Relaxed surfaces of Ti8C3N4 (C2/m)

Miller indices refer to the conventional cell with roughly a = 8.6 Å, b = 8.6 Å, c = 6.0 Å, beta = 134.9°. A slab's termination, or an adsorbate's site, needn't be the most stable one. Unless it was free, the lattice is the bulk crystal's, which may come from another functional.

A (20-1) slab (6 C, 8 N and 16 Ti atoms), relaxed in RPBE with the first 15 atoms held:
30
Lattice="6.091 0 0 -0.0018 6.091 0 0 0 21.2349" pbc="T T F"
C 4.572 1.516 5.973
C 1.515 4.572 5.973
N 4.567 4.569 6.098
Ti 3.101 3.102 6.186
Ti 6.026 3.104 6.23
Ti 3.102 6.027 6.23
Ti 6.029 6.031 6.23
Ti 4.558 4.559 8.19
Ti 1.521 1.521 8.332
Ti 4.549 1.531 8.261
C 3.039 3.04 8.261
N 6.085 3.04 8.261
Ti 1.529 4.55 8.261
N 3.038 6.086 8.261
N 6.084 6.086 8.261
Ti 0.028 0.028 10.373
Ti 2.996 0.035 10.377
N 1.515 1.515 10.417
C 4.561 1.515 10.437
Ti 0.034 2.996 10.377
Ti 2.996 2.997 10.39
C 1.514 4.562 10.437
Ti 1.505 1.506 12.458
Ti 4.561 1.515 12.455
Ti 1.513 4.561 12.455
Ti 4.567 4.568 12.516
N 3.044 3.045 12.621
N 6.071 3.047 12.585
N 3.046 6.072 12.585
C 6.077 6.078 12.65

A (20-1) slab (6 C, 8 N and 16 Ti atoms), relaxed in RPBE with the first 15 atoms held:
30
Lattice="6.091 0 0 -0.0018 6.091 0 0 0 21.2349" pbc="T T F"
N 3.044 3.045 6.106
N 6.071 3.048 6.142
N 3.046 6.072 6.142
C 6.077 6.079 6.076
Ti 4.567 4.569 6.213
Ti 1.506 1.506 6.268
Ti 4.562 1.514 6.281
Ti 1.512 4.562 6.281
Ti 0.038 0.038 8.332
Ti 2.99 0.04 8.322
N 1.514 1.515 8.322
C 4.56 1.515 8.322
Ti 0.039 2.99 8.322
Ti 2.99 2.991 8.313
C 1.513 4.56 8.322
Ti 1.528 1.528 10.398
Ti 4.55 1.533 10.446
Ti 1.531 4.551 10.446
Ti 4.551 4.552 10.442
C 3.039 3.04 10.479
N 6.085 3.039 10.48
N 3.037 6.086 10.48
N 6.083 6.085 10.49
Ti 3.106 3.107 12.532
Ti 6.021 3.109 12.487
Ti 3.107 6.022 12.487
Ti 6.023 6.025 12.488
N 4.567 4.568 12.589
C 4.572 1.516 12.751
C 1.515 4.572 12.751

A (20-1) slab with F added as an adsorbate (6 C, 1 F, 8 N and 16 Ti atoms), relaxed in RPBE with the first 15 atoms held:
31
Lattice="6.091 0 0 -0.0018 6.091 0 0 0 21.2349" pbc="T T F"
N 3.044 3.045 6.106
N 6.071 3.048 6.142
N 3.046 6.072 6.142
C 6.077 6.079 6.076
Ti 4.567 4.569 6.213
Ti 1.506 1.506 6.268
Ti 4.562 1.514 6.281
Ti 1.512 4.562 6.281
Ti 0.038 0.038 8.332
Ti 2.99 0.04 8.322
N 1.514 1.515 8.322
C 4.56 1.515 8.322
Ti 0.039 2.99 8.322
Ti 2.99 2.991 8.313
C 1.513 4.56 8.322
Ti 1.53 1.53 10.322
Ti 4.55 1.531 10.449
Ti 1.53 4.551 10.449
Ti 4.552 4.553 10.443
N 0.004 0.004 10.513
N 3.029 0.003 10.499
N 0.002 3.03 10.499
C 3.031 3.032 10.496
Ti 3.126 3.126 12.535
Ti 5.993 3.136 12.496
Ti 3.134 5.995 12.497
Ti 5.994 5.996 12.5
N 4.565 4.566 12.616
C 4.571 1.513 12.756
C 1.512 4.571 12.756
F 1.52 1.521 12.946

A (20-1) slab with F added as an adsorbate (6 C, 1 F, 8 N and 16 Ti atoms), relaxed in RPBE with the first 15 atoms held:
31
Lattice="6.091 0 0 -0.0018 6.091 0 0 0 21.2349" pbc="T T F"
C 4.572 1.516 5.973
C 1.515 4.572 5.973
N 4.567 4.569 6.098
Ti 3.101 3.102 6.186
Ti 6.026 3.104 6.23
Ti 3.102 6.027 6.23
Ti 6.029 6.031 6.23
Ti 4.558 4.559 8.19
Ti 1.521 1.521 8.332
Ti 4.549 1.531 8.261
C 3.039 3.04 8.261
N 6.085 3.04 8.261
Ti 1.529 4.55 8.261
N 3.038 6.086 8.261
N 6.084 6.086 8.261
Ti 0.046 0.046 10.383
Ti 2.98 0.048 10.379
N 1.514 1.514 10.445
C 4.562 1.513 10.44
Ti 0.048 2.98 10.379
Ti 2.98 2.981 10.4
C 1.512 4.562 10.44
Ti 4.554 1.518 12.453
Ti 1.516 4.555 12.453
N 3.067 3.068 12.563
N 6.057 3.056 12.569
Ti 4.567 4.568 12.562
N 3.054 6.058 12.569
C 6.058 6.06 12.61
Ti 1.492 1.493 12.805
F 1.568 1.569 14.622

A (010) slab (6 C, 8 N and 16 Ti atoms), relaxed in RPBE with the first 15 atoms held:
30
Lattice="6.0826 0 0 -0.0044 6.0933 0 0 0 21.2292" pbc="T T F"
C 1.512 1.52 6.067
C 4.567 4.573 6.067
N 4.58 1.532 6.173
Ti -0.002 3.047 6.191
N 1.499 4.562 6.173
Ti 0 0 6.289
Ti 3.041 0 6.254
Ti 3.039 3.047 6.27
N 0 0 8.322
N 3.041 0 8.322
Ti 1.559 1.471 8.322
Ti 4.507 1.477 8.322
C 3.039 3.047 8.322
Ti 1.571 4.616 8.322
Ti 4.519 4.623 8.322
Ti 0 0 10.444
Ti 3.041 0 10.408
Ti 3.039 3.047 10.43
C 1.519 1.523 10.484
N 4.562 1.522 10.472
Ti -0.002 3.047 10.453
N 1.517 4.571 10.472
C 4.559 4.57 10.484
Ti 1.461 1.592 12.525
Ti 4.632 1.592 12.478
Ti 1.446 4.501 12.478
Ti 4.618 4.501 12.525
N -0.002 3.047 12.61
C 0 0 12.74
N 3.039 3.047 12.722

A (010) slab with F added as an adsorbate (6 C, 1 F, 8 N and 16 Ti atoms), relaxed in RPBE with the first 15 atoms held:
31
Lattice="6.0826 0 0 -0.0044 6.0933 0 0 0 21.2292" pbc="T T F"
C 1.512 1.52 6.067
C 4.567 4.573 6.067
N 4.58 1.532 6.173
Ti -0.002 3.047 6.191
N 1.499 4.562 6.173
Ti 0 0 6.289
Ti 3.041 0 6.254
Ti 3.039 3.047 6.27
N 0 0 8.322
N 3.041 0 8.322
Ti 1.559 1.471 8.322
Ti 4.507 1.477 8.322
C 3.039 3.047 8.322
Ti 1.571 4.616 8.322
Ti 4.519 4.623 8.322
Ti 3.041 0 10.329
Ti 0 0 10.444
Ti 3.039 3.047 10.436
C 1.527 1.515 10.506
N 4.555 1.516 10.492
Ti -0.002 3.047 10.46
N 1.523 4.578 10.492
C 4.551 4.579 10.506
Ti 1.434 1.61 12.534
Ti 4.661 1.613 12.492
Ti 1.417 4.48 12.492
Ti 4.645 4.483 12.534
N -0.002 3.047 12.637
C 0 0 12.741
N 3.039 3.047 12.737
F 3.041 0 13.113

A (010) slab with F added as an adsorbate (6 C, 1 F, 8 N and 16 Ti atoms), relaxed in RPBE with the first 15 atoms held:
31
Lattice="6.0826 0 0 -0.0044 6.0933 0 0 0 21.2292" pbc="T T F"
C 0 0 5.977
N 3.039 3.047 5.993
N -0.002 3.047 6.075
Ti 1.466 1.588 6.189
Ti 4.627 1.591 6.23
Ti 1.452 4.502 6.23
Ti 4.612 4.505 6.189
Ti 0 0 8.235
Ti -0.002 3.047 8.186
Ti 3.041 0 8.322
C 1.52 1.523 8.254
N 4.561 1.523 8.254
Ti 3.039 3.047 8.273
N 1.517 4.57 8.254
C 4.559 4.57 8.254
N 0 0 10.444
N 3.041 0 10.428
Ti 1.558 1.482 10.385
Ti 4.513 1.489 10.371
C 3.039 3.047 10.432
Ti 1.566 4.604 10.371
Ti 4.521 4.611 10.385
Ti -0.003 6.093 12.429
Ti 3.043 0.001 12.477
N 4.574 1.526 12.537
Ti 3.039 3.047 12.45
N 1.505 4.567 12.536
C 1.513 1.52 12.584
C 4.565 4.574 12.583
Ti -0.003 3.046 12.958
F 6.079 3.045 14.766

A (010) slab (6 C, 8 N and 16 Ti atoms), relaxed in RPBE with the first 15 atoms held:
30
Lattice="6.0826 0 0 -0.0044 6.0933 0 0 0 21.2292" pbc="T T F"
C 0 0 5.977
N 3.039 3.047 5.993
N -0.002 3.047 6.075
Ti 1.466 1.588 6.189
Ti 4.627 1.591 6.23
Ti 1.452 4.502 6.23
Ti 4.612 4.505 6.189
Ti 0 0 8.235
Ti -0.002 3.047 8.186
Ti 3.041 0 8.322
C 1.52 1.523 8.254
N 4.561 1.523 8.254
Ti 3.039 3.047 8.273
N 1.517 4.57 8.254
C 4.559 4.57 8.254
N 0 0 10.44
N 3.041 0 10.413
Ti 1.553 1.484 10.379
Ti 4.513 1.487 10.367
C 3.039 3.047 10.432
Ti 1.565 4.607 10.367
Ti 4.525 4.609 10.379
Ti -0.003 6.093 12.441
Ti 3.043 0.001 12.463
Ti -0.003 3.046 12.539
Ti 3.039 3.047 12.462
N 1.501 4.563 12.55
N 4.579 1.53 12.55
C 1.512 1.522 12.658
C 4.567 4.572 12.657

A (001) slab (6 C, 8 N and 16 Ti atoms), relaxed in RPBE with the first 15 atoms held:
30
Lattice="6.0888 0 0 -0.0061 6.0888 0 0 0 21.2305" pbc="T T F"
N 4.559 1.525 6.015
N 1.52 4.56 6.015
N 4.559 4.564 6.069
Ti 3.105 3.108 6.242
Ti 6.023 3.104 6.205
Ti 3.098 6.026 6.205
Ti 6.016 6.022 6.208
Ti 4.556 4.56 8.194
C 0 0 8.259
C 3.044 0 8.259
Ti 1.527 1.529 8.324
Ti 4.579 1.509 8.259
C -0.003 3.044 8.259
N 3.041 3.044 8.259
Ti 1.504 4.58 8.259
Ti 0.045 0.045 10.371
Ti 3.011 0.04 10.384
N 1.523 1.525 10.418
N 4.567 1.526 10.439
Ti 0.037 3.011 10.384
Ti 3.005 3.008 10.38
N 1.521 4.569 10.439
Ti 4.568 1.531 12.449
Ti 1.526 4.569 12.449
Ti 1.521 1.522 12.477
C 3.055 0.002 12.627
C -0.001 3.055 12.627
C 3.057 3.06 12.586
Ti 4.578 4.582 12.571
N 6.077 6.083 12.56

A (001) slab with F added as an adsorbate (6 C, 1 F, 8 N and 16 Ti atoms), relaxed in RPBE with the first 15 atoms held:
31
Lattice="6.0888 0 0 -0.0061 6.0888 0 0 0 21.2305" pbc="T T F"
C 3.054 0 6.096
C -0.003 3.054 6.096
C 3.054 3.058 6.132
Ti 1.521 1.522 6.241
Ti 4.575 4.58 6.157
N 6.075 6.081 6.162
Ti 4.568 1.528 6.282
Ti 1.523 4.569 6.282
Ti 0.053 0.053 8.324
Ti 2.999 0.051 8.318
N 1.523 1.525 8.318
N 4.568 1.525 8.318
Ti 0.048 2.999 8.318
Ti 2.994 2.997 8.313
N 1.52 4.569 8.318
Ti 1.522 1.523 10.333
Ti 4.576 1.51 10.427
Ti 1.505 4.578 10.427
C 0.005 0.005 10.492
C 3.039 0.006 10.501
C 0.003 3.04 10.501
N 3.039 3.042 10.493
Ti 4.562 4.567 10.462
Ti 3.126 3.129 12.482
Ti 5.999 3.121 12.523
Ti 3.114 6.002 12.523
Ti 5.997 6.003 12.517
N 4.558 4.563 12.642
N 4.551 1.526 12.715
N 1.521 4.552 12.715
F 1.499 1.501 13.285

A (001) slab with F added as an adsorbate (6 C, 1 F, 8 N and 16 Ti atoms), relaxed in RPBE with the first 15 atoms held:
31
Lattice="6.0888 0 0 -0.0061 6.0888 0 0 0 21.2305" pbc="T T F"
N 4.559 1.525 6.015
N 1.52 4.56 6.015
N 4.559 4.564 6.069
Ti 3.105 3.108 6.242
Ti 6.023 3.104 6.205
Ti 3.098 6.026 6.205
Ti 6.016 6.022 6.208
Ti 4.556 4.56 8.194
C 0 0 8.259
C 3.044 0 8.259
Ti 1.527 1.529 8.324
Ti 4.579 1.509 8.259
C -0.003 3.044 8.259
N 3.041 3.044 8.259
Ti 1.504 4.58 8.259
Ti 0.042 0.042 10.38
Ti 3.005 0.043 10.39
N 1.523 1.525 10.435
N 4.567 1.525 10.442
Ti 0.039 3.005 10.39
Ti 3.003 3.006 10.386
N 1.52 4.568 10.442
Ti 4.569 1.526 12.438
Ti 1.522 4.571 12.438
N 0 0 12.531
Ti 1.526 1.527 12.499
C 3.052 0.003 12.575
C 0 3.052 12.575
C 3.053 3.056 12.564
Ti 4.575 4.579 12.988
F 4.629 4.634 14.792
